Relaxed structures from a DFT study of the step O-H* + SiPh(OMe)3 → O-SiPh(OMe)2* + MeOH on α-cristobalite SiO2(101) with 4.9 single silanols per nm²

They can include metastable forms, forms that only their symmetry keeps from distorting, and reference structures, such as a clean host or a free molecule. Many lattices were held, and may come from another functional. Learned potentials proposed many of the starting structures, and made any amorphous part.

A slab (8 C, 26 H, 66 O and 33 Si atoms), relaxed in r2SCAN+rVV10 with the first 40 atoms held:
133
Lattice="12.8567 0 0 -2.0524 12.6918 0 0 0 24" pbc="T T F"
H 7.08 2.814 4.75
H 3.353 5.987 4.75
H -0.375 9.16 4.75
H 8.755 12.333 4.75
H 1.73 0.184 5.224
H 10.859 3.357 5.224
H 7.132 6.53 5.224
H 3.405 9.703 5.224
O 5.86 1.102 6.082
Si 6.589 2.542 6.105
O 2.133 4.275 6.082
Si 2.862 5.715 6.105
O 11.262 7.448 6.082
Si -0.866 8.888 6.105
O 7.535 10.621 6.082
Si 8.264 12.061 6.105
O 9.266 0.518 6.524
O 5.539 3.691 6.524
O 1.812 6.864 6.524
O 10.942 10.037 6.524
Si 2.254 0.294 6.593
O 0 2.816 6.648
Si 11.383 3.467 6.593
O 9.129 5.989 6.648
Si 7.656 6.64 6.593
O 5.402 9.162 6.648
Si 3.929 9.813 6.593
O 1.675 12.335 6.648
O 2.383 1.84 7.04
O 11.512 5.013 7.04
O 7.785 8.186 7.04
O 4.058 11.358 7.04
Si 5.232 0.017 7.095
Si 1.505 3.19 7.095
Si 10.634 6.363 7.095
Si 6.907 9.536 7.095
O 7.806 2.577 7.164
O 4.078 5.75 7.164
O 0.351 8.923 7.164
O 9.48 12.096 7.164
Si 9.11 1.721 7.602
O 10.409 2.68 7.614
Si 5.378 4.89 7.604
O 6.68 5.847 7.616
Si 1.65 8.065 7.604
O 2.953 9.02 7.618
Si 10.773 11.238 7.595
O -0.772 12.185 7.62
O 5.254 0.628 8.595
O 1.536 3.843 8.565
O 10.68 7.014 8.569
O 6.919 10.169 8.582
O 8.953 1.15 9.103
O 5.189 4.299 9.097
O 1.455 7.49 9.104
O 10.501 10.662 9.078
O 9.226 5.324 9.943
O 0.164 2.111 9.98
Si 0.898 3.556 10.013
Si 10.012 6.738 10.004
O 5.487 8.511 10.023
Si 6.279 9.927 10.042
O 1.771 11.652 10.022
Si 4.627 0.374 10.063
O 3.613 1.579 10.429
O -0.157 4.729 10.365
O 8.984 7.93 10.354
O 5.284 11.137 10.416
Si 9.45 1.37 10.631
Si 5.689 4.507 10.625
Si 1.938 7.663 10.64
Si 11.05 10.824 10.586
O -0.342 10.151 10.674
O 7.169 3.901 10.849
O 10.922 0.755 10.879
O 3.414 7.06 10.867
O 9.573 2.939 11.005
O 5.804 6.076 10.986
O -1.635 12.373 11.011
Si 12.48 1.087 11.124
O 2.074 3.614 11.115
Si 8.71 4.297 11.093
O 11.168 6.74 11.137
Si 4.959 7.445 11.129
O 2.03 9.223 11.069
O 7.46 9.917 11.149
Si 1.16 10.582 11.066
O 5.78 0.356 11.196
Si 3.374 2.743 11.538
Si -0.378 5.863 11.5
Si 8.77 9.047 11.507
O 8.391 0.618 11.579
O 4.665 3.721 11.6
O 0.9 6.855 11.589
O 10.048 10.041 11.59
Si 5.103 12.266 11.575
O 8.915 5.018 12.548
O 1.169 11.25 12.533
O -0.124 1.77 12.583
O 5.123 8.067 12.62
H 0.797 1.766 12.892
H 9.816 4.967 12.901
O -0.73 5.155 12.926
H 6.018 8.293 12.904
O 8.478 8.321 12.936
O 2.96 2.131 12.976
H 8.68 7.377 12.987
H -0.38 4.267 13.069
O 5.069 11.653 13.06
H 3.493 1.425 13.404
H 4.369 11.054 13.371
H -1.059 10.288 13.528
H 2.48 8.415 13.732
Si 1.651 11.32 14.072
O 4.263 0.157 14.258
O 2.948 10.356 14.346
C 2.82 8.951 14.622
C -0.966 10.406 14.603
H 5.728 1.465 14.834
H 3.805 8.578 14.895
H 9.898 9.694 14.958
C 5.19 0.613 15.25
C 0.226 10.892 15.155
H 2.114 8.789 15.441
C 10.809 10.072 15.41
H 3.855 12.52 15.494
H 4.649 0.926 16.146
C 0.305 11.029 16.548
C 10.904 10.226 16.788
H 1.22 11.394 17.009
H 10.059 9.976 17.422
C -0.775 10.703 17.358
H -0.701 10.821 18.434

A slab (8 C, 26 H, 66 O and 33 Si atoms), relaxed in rev-vdW-DF2 with the first 40 atoms held:
133
Lattice="12.8567 0 0 -2.0524 12.6918 0 0 0 24" pbc="T T F"
H 7.08 2.814 4.75
H 3.353 5.987 4.75
H -0.375 9.16 4.75
H 8.755 12.333 4.75
H 1.73 0.184 5.224
H 10.859 3.357 5.224
H 7.132 6.53 5.224
H 3.405 9.703 5.224
O 5.86 1.102 6.082
Si 6.589 2.542 6.105
O 2.133 4.275 6.082
Si 2.862 5.715 6.105
O 11.262 7.448 6.082
Si -0.866 8.888 6.105
O 7.535 10.621 6.082
Si 8.264 12.061 6.105
O 9.266 0.518 6.524
O 5.539 3.691 6.524
O 1.812 6.864 6.524
O 10.942 10.037 6.524
Si 2.254 0.294 6.593
O 0 2.816 6.648
Si 11.383 3.467 6.593
O 9.129 5.989 6.648
Si 7.656 6.64 6.593
O 5.402 9.162 6.648
Si 3.929 9.813 6.593
O 1.675 12.335 6.648
O 2.383 1.84 7.04
O 11.512 5.013 7.04
O 7.785 8.186 7.04
O 4.058 11.358 7.04
Si 5.232 0.017 7.095
Si 1.505 3.19 7.095
Si 10.634 6.363 7.095
Si 6.907 9.536 7.095
O 7.806 2.577 7.164
O 4.078 5.75 7.164
O 0.351 8.923 7.164
O 9.48 12.096 7.164
Si 9.111 1.716 7.624
O 10.419 2.681 7.646
Si 5.379 4.885 7.626
O 6.689 5.848 7.648
Si 1.651 8.06 7.627
O 2.963 9.022 7.65
Si 10.774 11.234 7.617
O -0.763 12.185 7.652
O 5.256 0.634 8.61
O 1.539 3.856 8.574
O 10.685 7.025 8.58
O 6.917 10.18 8.592
O 8.942 1.133 9.133
O 5.177 4.277 9.125
O 1.446 7.475 9.137
O 10.48 10.647 9.106
O 0.172 2.096 9.998
Si 0.89 3.563 10.028
O 9.227 5.311 9.961
Si 10.002 6.745 10.02
O 5.486 8.5 10.046
O 1.773 11.638 10.05
Si 4.619 0.379 10.087
Si 6.268 9.936 10.062
O 3.58 1.583 10.445
O -0.194 4.731 10.372
O 8.949 7.935 10.36
O 5.248 11.144 10.431
Si 11.057 10.798 10.619
Si 9.463 1.348 10.668
Si 5.702 4.482 10.66
Si 1.948 7.64 10.682
O -0.334 10.092 10.682
O 10.937 0.701 10.908
O 7.184 3.843 10.876
O 3.428 7.009 10.903
O 9.623 2.926 11.048
O 5.854 6.06 11.019
O 2.065 3.653 11.147
Si 8.726 4.279 11.131
O 2.067 9.207 11.127
Si 1.163 10.561 11.106
O -1.59 12.352 11.055
O 5.765 0.385 11.246
Si 12.499 1.067 11.162
O 11.155 6.771 11.175
Si 4.978 7.424 11.17
O 7.453 9.955 11.184
Si -0.399 5.858 11.536
Si 8.749 9.044 11.541
O 8.396 0.612 11.638
Si 3.354 2.746 11.576
O 0.902 6.837 11.649
O 10.055 10.02 11.648
Si 5.088 12.265 11.622
O 4.671 3.709 11.659
O -0.113 1.768 12.629
O 8.919 5.014 12.596
O 1.126 11.236 12.583
O 5.143 8.044 12.676
H 0.824 1.778 12.933
O 2.906 2.127 13.017
H 9.832 4.963 12.95
O -0.781 5.129 12.961
H 8.646 7.343 13.012
H 6.057 8.243 12.962
O 8.421 8.293 12.967
H -0.432 4.226 13.095
O 5.055 11.635 13.113
H 4.338 11.038 13.427
H 3.441 1.413 13.459
H -1.105 10.215 13.604
H 2.411 8.393 13.844
Si 1.603 11.31 14.138
O 4.209 0.166 14.319
O 2.923 10.353 14.414
C 2.81 8.943 14.711
C -1.012 10.355 14.684
H 5.679 1.491 14.886
H 3.817 8.569 14.929
H 9.853 9.614 15.053
C 0.175 10.875 15.23
C 5.141 0.632 15.312
C 10.766 10.014 15.502
H 2.15 8.79 15.58
H 3.816 12.538 15.562
H 4.597 0.952 16.216
C 0.254 11.038 16.626
C 10.862 10.188 16.884
H 1.168 11.433 17.085
C -0.822 10.699 17.446
H 10.018 9.925 17.527
H -0.747 10.834 18.529

A slab (8 C, 26 H, 66 O and 33 Si atoms), relaxed in PBEsol with the first 40 atoms held:
133
Lattice="12.8567 0 0 -2.0524 12.6918 0 0 0 24" pbc="T T F"
H 7.08 2.814 4.75
H 3.353 5.987 4.75
H -0.375 9.16 4.75
H 8.755 12.333 4.75
H 1.73 0.184 5.224
H 10.859 3.357 5.224
H 7.132 6.53 5.224
H 3.405 9.703 5.224
O 5.86 1.102 6.082
Si 6.589 2.542 6.105
O 2.133 4.275 6.082
Si 2.862 5.715 6.105
O 11.262 7.448 6.082
Si -0.866 8.888 6.105
O 7.535 10.621 6.082
Si 8.264 12.061 6.105
O 9.266 0.518 6.524
O 5.539 3.691 6.524
O 1.812 6.864 6.524
O 10.942 10.037 6.524
Si 2.254 0.294 6.593
O 0 2.816 6.648
Si 11.383 3.467 6.593
O 9.129 5.989 6.648
Si 7.656 6.64 6.593
O 5.402 9.162 6.648
Si 3.929 9.813 6.593
O 1.675 12.335 6.648
O 2.383 1.84 7.04
O 11.512 5.013 7.04
O 7.785 8.186 7.04
O 4.058 11.358 7.04
Si 5.232 0.017 7.095
Si 1.505 3.19 7.095
Si 10.634 6.363 7.095
Si 6.907 9.536 7.095
O 7.806 2.577 7.164
O 4.078 5.75 7.164
O 0.351 8.923 7.164
O 9.48 12.096 7.164
Si 9.114 1.72 7.617
O 10.417 2.683 7.634
Si 5.38 4.887 7.62
O 6.685 5.85 7.636
Si 1.653 8.062 7.623
O 2.96 9.022 7.638
Si 10.776 11.237 7.614
O -0.763 12.185 7.639
O 5.236 0.601 8.619
O 1.543 3.862 8.564
O 10.69 7.018 8.576
O 6.903 10.165 8.597
O 8.968 1.163 9.134
O 5.201 4.284 9.121
O 1.459 7.499 9.139
O 10.498 10.684 9.117
O 9.185 5.346 9.95
O 0.196 2.095 9.98
Si 0.895 3.566 10.012
Si 9.999 6.753 10.01
Si 4.627 0.385 10.11
O 5.44 8.543 10.073
Si 6.262 9.951 10.073
O 1.77 11.657 10.153
O -0.2 4.72 10.345
O 8.979 7.967 10.337
O 3.604 1.603 10.449
O 5.285 11.185 10.451
Si 11.036 10.837 10.642
Si 9.466 1.407 10.67
Si 5.688 4.513 10.662
Si 1.921 7.651 10.696
O -0.357 10.144 10.738
O 7.167 3.904 10.937
O 3.402 7.045 10.945
O 10.941 0.79 10.95
O 9.598 2.982 11.045
O 5.817 6.093 10.994
O 2.073 3.678 11.118
Si 8.713 4.335 11.143
O -1.63 12.382 11.102
O 5.79 0.416 11.243
Si 12.508 1.122 11.179
O 11.147 6.752 11.163
Si 4.953 7.453 11.184
O 2.013 9.206 11.165
O 7.447 9.941 11.187
Si 1.14 10.572 11.18
Si -0.413 5.834 11.513
Si 8.751 9.045 11.534
O 8.409 0.662 11.634
Si 3.35 2.77 11.562
O 0.879 6.816 11.632
Si 5.112 12.31 11.631
O 4.655 3.741 11.655
O 10.031 10.049 11.655
O -0.056 1.866 12.612
O 8.965 5.084 12.588
O 5.159 8.032 12.696
O 1.109 11.191 12.681
H 0.901 1.903 12.866
H 9.902 5.039 12.888
O -0.806 5.079 12.918
O 8.427 8.263 12.938
O 2.862 2.162 12.99
H -0.501 4.151 12.997
H 8.654 7.309 12.95
H 6.084 8.227 12.952
O 5.084 11.713 13.128
H 3.358 1.415 13.444
H 4.324 11.214 13.519
H -1.198 10.473 13.834
H 3.569 8.591 14.182
Si 1.613 11.347 14.213
O 4.061 0.261 14.329
O 3.038 10.574 14.506
C -0.987 10.456 14.909
C 3.164 9.227 14.985
H 4.984 1.875 15.197
H 2.19 8.838 15.328
H 5.838 0.313 15.423
C 4.85 0.8 15.394
H 9.879 9.791 15.401
C 0.287 10.811 15.382
H 3.869 9.227 15.833
C 10.862 10.073 15.792
H 4.337 0.678 16.365
C 0.524 10.769 16.767
C 11.113 10.045 17.162
H 1.515 11.024 17.164
C -0.485 10.395 17.651
H 10.321 9.744 17.858
H -0.286 10.368 18.728
